Relaxed structures from a DFT study of atomic H adsorbed on Al-terminated Al3Ta(110)

They can include metastable forms and reference structures, such as a clean host or a free molecule. Learned potentials proposed many of the starting structures, and made any amorphous part.

A slab (Al66HTa18), relaxed in rev-vdW-DF2 with the first 48 atoms held:
85
Lattice="10.8783 0 0 -2.7196 12.8247 0 0 0 22.5" pbc="T T F"
Al 1.36 2.138 6
Al 4.079 2.138 6
Al 6.799 2.138 6
Al 9.518 2.138 6
Al -1.36 6.412 6
Al 1.36 6.412 6
Al 4.079 6.412 6
Al 6.799 6.412 6
Al -1.36 10.687 6
Al 1.36 10.687 6
Al 4.079 10.687 6
Al 6.799 10.687 6
Al 0 0 7.36
Ta 2.72 0 7.36
Al 5.439 0 7.36
Ta 8.159 0 7.36
Ta 0 4.275 7.36
Al 2.72 4.275 7.36
Ta 5.439 4.275 7.36
Al 8.159 4.275 7.36
Al 0 8.55 7.36
Ta 2.72 8.55 7.36
Al 5.439 8.55 7.36
Ta 8.159 8.55 7.36
Al 1.36 2.138 8.72
Al 4.079 2.138 8.72
Al 6.799 2.138 8.72
Al 9.518 2.138 8.72
Al -1.36 6.412 8.72
Al 1.36 6.412 8.72
Al 4.079 6.412 8.72
Al 6.799 6.412 8.72
Al -1.36 10.687 8.72
Al 1.36 10.687 8.72
Al 4.079 10.687 8.72
Al 6.799 10.687 8.72
Ta 0 0 10.079
Al 2.72 0 10.079
Ta 5.439 0 10.079
Al 8.159 0 10.079
Al 0 4.275 10.079
Ta 2.72 4.275 10.079
Al 5.439 4.275 10.079
Ta 8.159 4.275 10.079
Ta 0 8.55 10.079
Al 2.72 8.55 10.079
Ta 5.439 8.55 10.079
Al 8.159 8.55 10.079
Al 1.359 2.137 11.412
Al 4.08 2.135 11.411
Al 6.8 2.137 11.411
Al 9.518 2.139 11.412
Al 1.363 6.411 11.411
Al 4.08 6.412 11.412
Al 6.797 6.413 11.414
Al 9.515 6.412 11.41
Al -1.351 10.681 11.427
Al 1.351 10.682 11.427
Al 4.075 10.687 11.423
Al 6.804 10.686 11.422
Ta 2.718 0.012 12.747
Ta 8.16 0.007 12.793
Ta -0.004 4.287 12.798
Ta 5.441 4.276 12.79
Ta 2.718 8.552 12.784
Ta 8.159 8.552 12.785
Al 0.001 8.527 12.916
Al 0.008 -0.001 13.017
Al 2.722 4.274 13.004
Al 8.156 4.278 13.001
Al 5.438 8.554 13.013
Al 2.711 12.82 13.016
Al 4.068 2.13 14.048
Al 6.794 2.137 14.048
Al 9.524 2.142 14.05
Al 4.079 6.417 14.049
Al 6.795 6.416 14.05
Al 1.37 2.134 14.052
Al 1.368 6.419 14.055
Al 9.513 6.419 14.056
Al -1.34 10.676 14.118
Al 1.341 10.675 14.118
Al 4.085 10.681 14.068
Al 6.795 10.681 14.068
H 0.002 10.275 15.264

A slab (Al66HTa18), relaxed in rev-vdW-DF2 with the first 48 atoms held:
85
Lattice="10.8783 0 0 -2.7196 12.8247 0 0 0 22.5" pbc="T T F"
Al 1.36 2.138 6
Al 4.079 2.138 6
Al 6.799 2.138 6
Al 9.518 2.138 6
Al -1.36 6.412 6
Al 1.36 6.412 6
Al 4.079 6.412 6
Al 6.799 6.412 6
Al -1.36 10.687 6
Al 1.36 10.687 6
Al 4.079 10.687 6
Al 6.799 10.687 6
Al 0 0 7.36
Ta 2.72 0 7.36
Al 5.439 0 7.36
Ta 8.159 0 7.36
Ta 0 4.275 7.36
Al 2.72 4.275 7.36
Ta 5.439 4.275 7.36
Al 8.159 4.275 7.36
Al 0 8.55 7.36
Ta 2.72 8.55 7.36
Al 5.439 8.55 7.36
Ta 8.159 8.55 7.36
Al 1.36 2.138 8.72
Al 4.079 2.138 8.72
Al 6.799 2.138 8.72
Al 9.518 2.138 8.72
Al -1.36 6.412 8.72
Al 1.36 6.412 8.72
Al 4.079 6.412 8.72
Al 6.799 6.412 8.72
Al -1.36 10.687 8.72
Al 1.36 10.687 8.72
Al 4.079 10.687 8.72
Al 6.799 10.687 8.72
Ta 0 0 10.079
Al 2.72 0 10.079
Ta 5.439 0 10.079
Al 8.159 0 10.079
Al 0 4.275 10.079
Ta 2.72 4.275 10.079
Al 5.439 4.275 10.079
Ta 8.159 4.275 10.079
Ta 0 8.55 10.079
Al 2.72 8.55 10.079
Ta 5.439 8.55 10.079
Al 8.159 8.55 10.079
Al 1.36 2.129 11.412
Al 4.089 2.126 11.409
Al 6.804 2.141 11.413
Al 9.52 2.138 11.411
Al -1.36 6.415 11.411
Al 1.362 6.415 11.418
Al 4.085 6.418 11.405
Al 6.8 6.412 11.413
Al -1.364 10.69 11.411
Al 1.364 10.688 11.411
Al 4.081 10.689 11.414
Al 6.796 10.687 11.412
Ta 8.16 0.005 12.787
Ta 0.036 4.283 12.82
Ta 5.446 4.276 12.79
Ta 2.721 8.544 12.791
Ta 8.147 8.556 12.782
Ta 0.004 12.814 12.784
Al 2.77 4.21 12.899
Al 8.172 4.286 13.019
Al 5.437 8.55 13.016
Al -0.026 8.602 12.973
Al 2.724 12.821 13.011
Al 8.156 12.813 12.997
Al 9.525 2.131 14.049
Al 4.082 6.405 14.04
Al 1.369 2.087 14.051
Al 4.08 2.128 14.056
Al 6.805 2.138 14.052
Al 6.793 6.419 14.052
Al 1.311 6.538 14.077
Al 9.492 6.46 14.053
Al -1.368 10.694 14.056
Al 1.362 10.688 14.058
Al 4.078 10.686 14.052
Al 6.79 10.692 14.053
H 1.332 4.7 14.176

A slab (Al66HTa18), relaxed in rev-vdW-DF2 with the first 48 atoms held:
85
Lattice="10.8783 0 0 -2.7196 12.8247 0 0 0 22.5" pbc="T T F"
Al 1.36 2.138 6
Al 4.079 2.138 6
Al 6.799 2.138 6
Al 9.518 2.138 6
Al -1.36 6.412 6
Al 1.36 6.412 6
Al 4.079 6.412 6
Al 6.799 6.412 6
Al -1.36 10.687 6
Al 1.36 10.687 6
Al 4.079 10.687 6
Al 6.799 10.687 6
Al 0 0 7.36
Ta 2.72 0 7.36
Al 5.439 0 7.36
Ta 8.159 0 7.36
Ta 0 4.275 7.36
Al 2.72 4.275 7.36
Ta 5.439 4.275 7.36
Al 8.159 4.275 7.36
Al 0 8.55 7.36
Ta 2.72 8.55 7.36
Al 5.439 8.55 7.36
Ta 8.159 8.55 7.36
Al 1.36 2.138 8.72
Al 4.079 2.138 8.72
Al 6.799 2.138 8.72
Al 9.518 2.138 8.72
Al -1.36 6.412 8.72
Al 1.36 6.412 8.72
Al 4.079 6.412 8.72
Al 6.799 6.412 8.72
Al -1.36 10.687 8.72
Al 1.36 10.687 8.72
Al 4.079 10.687 8.72
Al 6.799 10.687 8.72
Ta 0 0 10.079
Al 2.72 0 10.079
Ta 5.439 0 10.079
Al 8.159 0 10.079
Al 0 4.275 10.079
Ta 2.72 4.275 10.079
Al 5.439 4.275 10.079
Ta 8.159 4.275 10.079
Ta 0 8.55 10.079
Al 2.72 8.55 10.079
Ta 5.439 8.55 10.079
Al 8.159 8.55 10.079
Al 1.363 2.14 11.413
Al 4.08 2.143 11.413
Al 6.801 2.136 11.412
Al 9.52 2.133 11.412
Al -1.36 6.412 11.407
Al 1.361 6.417 11.396
Al 6.798 6.407 11.397
Al -1.361 10.691 11.412
Al 1.357 10.689 11.412
Al 4.079 10.681 11.413
Al 6.796 10.685 11.413
Al 4.079 6.412 11.478
Ta 2.717 0.008 12.793
Ta 0.005 4.277 12.786
Ta 5.46 4.276 12.768
Ta 2.697 8.549 12.768
Ta 8.152 8.547 12.786
Ta 5.441 12.817 12.793
Al -0.001 0 13
Al 5.439 0 13.007
Al 2.743 4.326 13.026
Al 8.169 4.263 12.989
Al 5.414 8.499 13.026
Al -0.011 8.562 12.989
Al 1.368 2.145 14.047
Al 6.795 2.148 14.049
Al 4.09 2.155 14.05
Al -1.36 6.412 14.044
Al 1.348 6.443 14.023
Al 6.81 6.382 14.023
Al 1.362 10.677 14.049
Al 4.067 10.67 14.05
Al 6.789 10.679 14.047
Al 9.52 2.135 14.051
Al -1.363 10.689 14.051
Al 4.079 6.412 14.338
H 4.079 6.412 15.955

A slab (Al66HTa18), relaxed in rev-vdW-DF2 with the first 48 atoms held:
85
Lattice="10.8783 0 0 -2.7196 12.8247 0 0 0 22.5" pbc="T T F"
Al 1.36 2.138 6
Al 4.079 2.138 6
Al 6.799 2.138 6
Al 9.518 2.138 6
Al -1.36 6.412 6
Al 1.36 6.412 6
Al 4.079 6.412 6
Al 6.799 6.412 6
Al -1.36 10.687 6
Al 1.36 10.687 6
Al 4.079 10.687 6
Al 6.799 10.687 6
Al 0 0 7.36
Ta 2.72 0 7.36
Al 5.439 0 7.36
Ta 8.159 0 7.36
Ta 0 4.275 7.36
Al 2.72 4.275 7.36
Ta 5.439 4.275 7.36
Al 8.159 4.275 7.36
Al 0 8.55 7.36
Ta 2.72 8.55 7.36
Al 5.439 8.55 7.36
Ta 8.159 8.55 7.36
Al 1.36 2.138 8.72
Al 4.079 2.138 8.72
Al 6.799 2.138 8.72
Al 9.518 2.138 8.72
Al -1.36 6.412 8.72
Al 1.36 6.412 8.72
Al 4.079 6.412 8.72
Al 6.799 6.412 8.72
Al -1.36 10.687 8.72
Al 1.36 10.687 8.72
Al 4.079 10.687 8.72
Al 6.799 10.687 8.72
Ta 0 0 10.079
Al 2.72 0 10.079
Ta 5.439 0 10.079
Al 8.159 0 10.079
Al 0 4.275 10.079
Ta 2.72 4.275 10.079
Al 5.439 4.275 10.079
Ta 8.159 4.275 10.079
Ta 0 8.55 10.079
Al 2.72 8.55 10.079
Ta 5.439 8.55 10.079
Al 8.159 8.55 10.079
Al 1.363 2.138 11.394
Al 4.075 2.138 11.395
Al 6.798 2.138 11.417
Al 9.52 2.138 11.416
Al 1.359 6.415 11.414
Al 4.08 6.416 11.412
Al 6.8 6.413 11.411
Al 9.517 6.412 11.411
Al -1.359 10.684 11.411
Al 1.36 10.684 11.411
Al 4.079 10.686 11.413
Al 6.797 10.686 11.413
Ta 2.718 0.01 12.827
Ta -0.005 4.287 12.788
Ta 5.444 4.29 12.789
Ta 8.16 8.549 12.787
Ta 2.718 8.555 12.784
Ta 5.439 12.817 12.781
Al 2.719 4.276 13.027
Al 8.159 4.277 13.015
Al 0.001 8.548 13.006
Al 5.437 8.547 13.001
Al 2.734 12.806 12.989
Al 8.143 12.805 12.991
Al 1.287 2.168 13.996
Al 4.154 2.17 13.996
Al 6.801 6.418 14.049
Al 6.822 2.127 14.054
Al 9.495 2.127 14.053
Al -1.361 6.42 14.051
Al 1.367 6.419 14.053
Al 4.071 6.417 14.053
Al -1.367 10.675 14.05
Al 1.366 10.677 14.052
Al 4.081 10.682 14.053
Al 6.797 10.68 14.053
H 2.72 0.942 14.529

A slab (Al66HTa18), relaxed in rev-vdW-DF2 with the first 48 atoms held:
85
Lattice="10.8783 0 0 -2.7196 12.8247 0 0 0 22.5" pbc="T T F"
Al 1.36 2.138 6
Al 4.079 2.138 6
Al 6.799 2.138 6
Al 9.518 2.138 6
Al -1.36 6.412 6
Al 1.36 6.412 6
Al 4.079 6.412 6
Al 6.799 6.412 6
Al -1.36 10.687 6
Al 1.36 10.687 6
Al 4.079 10.687 6
Al 6.799 10.687 6
Al 0 0 7.36
Ta 2.72 0 7.36
Al 5.439 0 7.36
Ta 8.159 0 7.36
Ta 0 4.275 7.36
Al 2.72 4.275 7.36
Ta 5.439 4.275 7.36
Al 8.159 4.275 7.36
Al 0 8.55 7.36
Ta 2.72 8.55 7.36
Al 5.439 8.55 7.36
Ta 8.159 8.55 7.36
Al 1.36 2.138 8.72
Al 4.079 2.138 8.72
Al 6.799 2.138 8.72
Al 9.518 2.138 8.72
Al -1.36 6.412 8.72
Al 1.36 6.412 8.72
Al 4.079 6.412 8.72
Al 6.799 6.412 8.72
Al -1.36 10.687 8.72
Al 1.36 10.687 8.72
Al 4.079 10.687 8.72
Al 6.799 10.687 8.72
Ta 0 0 10.079
Al 2.72 0 10.079
Ta 5.439 0 10.079
Al 8.159 0 10.079
Al 0 4.275 10.079
Ta 2.72 4.275 10.079
Al 5.439 4.275 10.079
Ta 8.159 4.275 10.079
Ta 0 8.55 10.079
Al 2.72 8.55 10.079
Ta 5.439 8.55 10.079
Al 8.159 8.55 10.079
Al 1.358 2.137 11.411
Al 4.079 2.14 11.413
Al 6.8 2.141 11.412
Al 9.519 2.138 11.411
Al 1.361 6.41 11.411
Al 4.08 6.41 11.411
Al 6.799 6.411 11.413
Al 9.517 6.411 11.412
Al -1.359 10.688 11.417
Al 1.363 10.688 11.394
Al 4.075 10.688 11.394
Al 6.798 10.688 11.416
Ta 2.714 0.013 12.788
Ta 8.164 0.015 12.789
Ta 0.002 4.275 12.787
Ta 5.437 4.28 12.784
Ta 8.159 8.542 12.781
Ta 2.719 8.561 12.827
Al 0 0.003 13.016
Al 5.439 0.001 13.028
Al 2.721 4.274 13.007
Al 8.157 4.273 13.001
Al -0.015 8.531 12.99
Al 5.454 8.532 12.989
Al 9.521 2.144 14.05
Al 1.353 6.401 14.05
Al 1.285 10.719 13.996
Al 4.156 10.72 13.995
Al 1.358 2.146 14.051
Al 4.087 2.144 14.053
Al 6.791 2.142 14.054
Al 4.086 6.404 14.052
Al 6.8 6.408 14.053
Al 9.517 6.406 14.053
Al -1.384 10.678 14.053
Al 6.822 10.677 14.054
H 2.718 9.493 14.528
